Relaxed structures from a DFT study of an N dangling bond (backed by two Si) near the interface of Si3N4 on Si(001)

They can include metastable forms and reference structures, such as a clean host or a free molecule. Learned potentials proposed many of the starting structures, and made any amorphous part.

A reaction's end (H19N72Si163, charge +1), relaxed in r2SCAN:
254
Lattice="11.5491 0 0 0 11.5491 0 0.5542 0.4135 28.1478" pbc="T T T"
N 6.873 3.518 0.033
Si 6.556 8.95 0.017
N 6.575 10.642 0.129
N 11.419 4.884 0.204
H 0.01 5.885 0.239
N 4.055 3.909 0.469
N 4.166 0.224 0.575
Si 9.737 0.425 0.788
Si 9.709 8.463 0.927
Si 9.899 4.475 0.988
Si 2.503 3.43 1.132
Si 5.651 3.791 1.209
Si 2.557 11.521 1.224
Si 2.909 7.778 1.382
Si 5.657 11.415 1.404
Si 5.279 7.847 1.593
Si 9.943 2.324 2.256
Si 2.151 5.686 2.319
Si 9.766 6.372 2.369
Si 5.907 5.796 2.518
Si 9.648 10.163 2.502
Si 5.996 1.915 2.585
Si 2.192 9.661 2.621
Si 2.269 1.805 2.72
Si 5.746 9.696 2.955
Si 0.199 6.046 3.671
Si 0.205 2.14 3.796
Si 8.027 2.15 3.753
Si 7.891 6.043 3.78
Si 0.11 9.88 3.775
Si 3.979 5.778 3.885
Si 7.841 9.865 3.975
Si 4.151 1.932 4.061
Si 3.868 9.763 4.248
Si 0.188 4.116 5.112
Si 7.937 4.079 5.133
Si 0.167 7.915 5.143
Si 0.167 0.224 5.21
Si 7.905 0.275 5.259
Si 4.048 3.935 5.305
Si 3.967 7.703 5.323
Si 7.86 7.886 5.251
Si 4.019 0.137 5.524
Si 9.839 4.06 6.524
Si 9.819 0.185 6.621
Si 2.068 4.032 6.566
Si 6.025 4.035 6.566
Si 2.026 7.85 6.606
Si 5.941 7.844 6.608
Si 9.814 7.862 6.557
Si 2.016 0.207 6.698
Si 6.024 0.191 6.708
Si 9.82 2.157 7.932
Si 9.814 5.952 7.943
Si 2.039 2.157 7.993
Si 5.981 2.154 7.992
Si 2.057 5.936 7.959
Si 5.967 5.932 7.966
Si 2.07 9.77 7.977
Si 5.977 9.758 7.986
Si 9.812 9.772 7.961
Si 4.01 2.159 9.297
Si 7.914 2.158 9.323
Si 11.713 5.941 9.339
Si 4.009 5.963 9.286
Si 7.89 5.953 9.316
Si 7.89 9.74 9.346
Si 4.02 9.772 9.307
Si 11.691 2.157 9.358
Si 11.719 9.746 9.356
Si 4.015 0.187 10.589
Si 7.891 0.187 10.602
Si 11.72 0.18 10.627
Si 3.995 4.074 10.678
Si 7.878 4.069 10.718
Si 11.717 4.069 10.743
Si 4.013 7.849 10.698
Si 7.872 7.823 10.742
Si 11.731 7.825 10.75
Si 5.946 0.225 11.917
Si 2.106 0.206 11.955
Si 5.911 4.092 12.04
Si 9.799 11.675 11.964
Si 2.112 4.088 12.096
Si 9.797 4.08 12.091
Si 2.122 7.832 12.124
Si 5.915 7.829 12.097
Si 9.798 7.786 12.109
Si 2.144 2.108 13.342
Si 5.874 2.129 13.302
Si 9.801 2.063 13.259
Si 9.795 9.764 13.348
Si 2.072 9.859 13.326
Si 5.975 9.87 13.267
Si 2.141 5.936 13.601
Si 5.877 5.916 13.556
Si 9.8 5.923 13.592
Si 7.844 2.026 14.523
Si 11.728 2.029 14.586
Si 4.047 10.023 14.571
Si 7.857 9.739 14.671
Si 11.708 9.781 14.71
Si 4.021 2.204 14.788
Si 7.806 5.849 14.916
Si 11.763 5.928 14.984
Si 4.025 5.926 15.116
Si 7.853 11.721 15.91
Si 4.123 8.219 15.965
Si 11.629 11.733 16.008
Si 4.013 0.286 16.113
Si 7.866 3.747 16.069
Si 11.716 3.796 16.085
Si 7.773 7.869 16.139
Si 11.835 7.983 16.237
Si 3.995 3.811 16.575
H 9.604 9.797 17.099
Si 9.679 0.687 17.283
Si 9.797 3.162 17.276
Si 9.739 8.313 17.304
Si 2.362 8.682 17.39
Si 6.029 11.706 17.389
Si 1.988 11.792 17.397
Si 5.905 8.527 17.466
Si 6.176 3.221 17.644
Si 1.803 3.31 17.728
N 6.074 10.135 18.165
N 2.098 10.249 18.236
N 6.287 1.552 18.443
N 1.618 1.641 18.465
N 2.773 7.425 18.52
N 5.651 7.375 18.731
H 6.394 6.687 18.83
N 9.809 4.003 18.855
N 6.653 4.337 18.933
N 1.336 4.523 18.921
H 11.589 7.173 18.864
H 6.762 10.097 18.928
N 4.019 5.09 19.413
Si 4.175 6.825 19.404
N 11.123 9.902 19.423
Si 9.92 11.165 19.408
Si 1.354 7.321 19.516
Si 9.812 8.726 19.609
Si 8.231 4.073 19.662
Si 11.333 4.252 19.755
Si 1.237 10.148 19.785
Si 0.781 1.374 20.055
N 8.739 10.089 20.115
N 10.666 0.884 20.216
Si 6.431 1.687 20.217
Si 5.37 4.303 20.184
Si 2.475 4.881 20.256
H 10.048 1.66 20.433
N 1.634 8.723 20.512
N 7.838 2.622 20.599
N 5.117 2.702 20.684
N 0.513 2.935 20.652
N 1.744 6.321 20.79
N 1.592 11.536 20.79
H 3.998 10.239 20.862
N 9.282 7.765 20.961
N 8.399 5.056 21.069
H 6.1 8.615 21.087
N 4.148 7.166 21.17
N 10.954 5.073 21.255
N 6.003 0.559 21.495
Si 2.565 7.715 21.518
H 6.516 5.799 21.599
Si 8.341 9.213 21.593
N 5.778 5.108 21.654
Si 9.604 6.161 21.674
N 6.616 9.216 21.727
N 3.1 4.361 21.796
N 3.989 10.398 21.871
Si 8.309 3.599 21.982
Si 4.888 1.794 22.144
Si 11.265 3.505 22.053
Si 4.279 5.7 22.223
Si 2.656 11.477 22.221
N 3.179 1.575 22.344
Si 5.696 10.57 22.28
N 9.793 2.787 22.365
H 11.615 8.758 22.529
Si 2.508 3.105 22.837
H 11.021 11.572 22.787
N 11.303 7.928 23.019
N 2.374 8.08 23.085
N 0.825 2.99 23.205
N 8.967 9.537 23.216
N 9.25 6.428 23.393
N 7.992 3.81 23.692
N 8.223 0.941 23.842
N 5.446 2.03 23.803
Si 9.826 8.07 23.808
N 2.089 10.848 23.785
N 10.886 11.524 23.796
Si 9.108 2.414 23.884
N 4.215 5.929 23.919
Si 1.097 7.311 23.919
N 6.042 10.819 23.997
N 1.311 5.717 24.096
Si 9.228 11.076 24.155
H 4.388 7.907 24.269
Si 2.616 9.232 24.28
Si 6.59 0.878 24.427
N 3.084 3.52 24.372
Si 8.378 5.336 24.459
Si 2.731 5.206 24.724
N 4.259 8.825 24.69
Si 11.992 2.767 24.84
Si 0.796 11.55 24.751
N 7.027 6.295 24.894
Si 5.476 5.625 25.011
N 10.271 2.513 25.06
Si 4.467 2.797 25.052
N 1.364 8.441 25.27
Si 5.524 9.763 25.268
N 1.291 1.484 25.528
N 10.08 8.391 25.538
N 5.259 4.117 25.795
N 8.808 10.832 25.842
N 11.931 4.032 25.973
N 9.106 4.902 25.997
N 11.879 10.721 26.127
N 6.591 1.006 26.182
Si 10.289 3.728 26.231
Si 11.646 9.038 26.209
N 3.935 1.715 26.3
N 6.971 8.829 26.291
Si 8.807 9.215 26.329
Si 6.749 7.059 26.445
N 2.809 5.273 26.502
N 4.772 10.57 26.542
N 5.175 6.502 26.583
Si 2.317 1.692 26.916
Si 5.05 0.632 26.986
H 4.008 10.061 26.965
Si 8.012 11.929 27.009
Si 4.439 5.03 27.056
Si 1.421 4.51 27.182
H 1.865 7.117 27.266
H 10.113 3.271 27.627
Si 8.574 5.08 27.654
N 7.769 6.572 27.706
H 1.518 7.539 27.768
Si 12.009 11.058 27.798
N 9.047 1.298 27.919
N 2.088 3.125 27.962
N 8.838 8.998 28.048
N 11.587 9.262 28.004
N 2.047 11.857 27.991
H 7.747 2.961 28.102
H 8.376 7.302 28.069
H 3.224 8.54 28.11
